Relaxed crystal structures

La2CuTi2O8 (Cmmm), relaxed in HSE06:
{"group": "Cmmm", "cell": {"a": 3.794, "b": 20.947, "c": 3.852}, "sites": [["Cu", "2a", 0, 0, 0], ["O", "2b", 0.5, 0, 0], ["O", "2d", 0, 0, 0.5], ["La", "4j", 0, 0.4115, 0.5], ["O", "4i", 0, 0.1042, 0], ["Ti", "4i", 0, 0.1934, 0], ["O", "4i", 0, 0.2931, 0], ["O", "4j", 0, 0.1798, 0.5]]}

La4CuTi2O11 (Amm2), relaxed in HSE06:
{"group": "Amm2", "cell": {"a": 17.155, "b": 5.554, "c": 5.563}, "sites": [["Cu", "2a", 0, 0, 0], ["O", "4d", 0, 0.25, 0.25], ["La", "4c", 0.1094, 0, 0.5], ["O", "8f", 0.1848, 0.2497, 0.2498], ["La", "4c", 0.2604, 0, -0.0004], ["O", "8f", 0.3644, 0.2575, 0.2352], ["Ti", "4c", 0.396, 0, 0.5356], ["O", "2b", 0.5, 0, 0.5338]]}

La2CuTiO6 (I-4m2), relaxed in HSE06:
{"group": "I-4m2", "cell": {"a": 3.743, "c": 37.344}, "sites": [["Cu", "2a", 0, 0, 0], ["O", "4f", 0, 0.5, 0], ["La", "4e", 0, 0, 0.451], ["O", "4e", 0, 0, 0.0645], ["O", "4e", 0, 0, 0.3873], ["La", "4e", 0, 0, 0.1271], ["O", "4f", 0, 0.5, 0.1733], ["O", "4f", 0, 0.5, 0.8287], ["Ti", "4e", 0, 0, 0.3148], ["O", "4e", 0, 0, 0.2673], ["Cu", "2c", 0, 0.5, 0.25]]}

La2CuTiO6 (P21/m), relaxed in HSE06:
{"group": "P2_1/m", "cell": {"a": 8.307, "b": 7.685, "c": 7.704, "beta": 88.73}, "sites": [["Cu", "2a", 0, 0, 0], ["Cu", "2c", 0, 0, 0.5], ["Ti", "2b", 0.5, 0, 0], ["Ti", "2d", 0.5, 0, 0.5], ["La", "2e", 0.2201, 0.25, 0.2212], ["La", "2e", 0.2039, 0.25, 0.7273], ["La", "2e", 0.7521, 0.25, 0.2231], ["La", "2e", 0.7474, 0.25, 0.7174], ["O", "2e", 0.9825, 0.25, 0.042], ["O", "2e", 0.0373, 0.25, 0.4653], ["O", "2e", 0.5635, 0.25, 0.9783], ["O", "2e", 0.4644, 0.25, 0.5514], ["O", "4f", 0.0411, 0.9599, 0.2493], ["O", "4f", 0.4471, 0.0367, 0.25], ["O", "4f", 0.281, 0.0483, 0.9499], ["O", "4f", 0.278, 0.9546, 0.5461]]}

La2CuTi2O8 (Pc), relaxed in HSE06:
{"group": "Pc", "cell": {"a": 11.62, "b": 5.442, "c": 5.442, "beta": 90.24}, "sites": [["Cu", "2a", 0, 0.2513, 0.5], ["O", "2a", -0.0075, 1.0012, 0.248], ["O", "2a", 0.9754, 0.5001, 0.7488], ["La", "2a", 0.1796, 0.2544, 0.0169], ["O", "2a", 0.1782, 0.2972, 0.4876], ["Ti", "2a", 0.3466, 0.2559, 0.5199], ["O", "2a", 0.3137, 0.9889, 0.2559], ["O", "2a", 0.3401, 0.5088, 0.7379], ["O", "2a", 0.5153, 0.2298, 0.4952], ["Ti", "2a", 0.6593, 0.2484, 0.4957], ["O", "2a", 0.716, -0.0001, 0.2458], ["O", "2a", 0.7118, 0.5, 0.7456], ["La", "2a", 0.8496, 0.2496, -0.0029]]}

La2CuTiO6 (Pmc21), relaxed in HSE06:
{"group": "Pmc2_1", "cell": {"a": 16.676, "b": 5.458, "c": 5.471}, "sites": [["La", "2a", 0, 0.2558, 0.965], ["O", "2a", 0, 0.1525, 0.5457], ["Cu", "4c", 0.122, 0.2464, 0.4983], ["O", "4c", 0.1537, 0.9676, 0.2826], ["O", "4c", 0.1141, 0.5487, 0.7009], ["La", "4c", 0.2335, 0.2447, 0.0373], ["O", "4c", 0.2712, 0.3245, 0.5062], ["Ti", "4c", 0.3761, 0.2502, 0.5166], ["O", "4c", 0.3666, 0.9729, 0.2985], ["O", "4c", 0.4044, 0.5195, 0.7511], ["La", "2b", 0.5, 0.2538, 0.9971], ["O", "2b", 0.5, 0.1801, 0.5277]]}
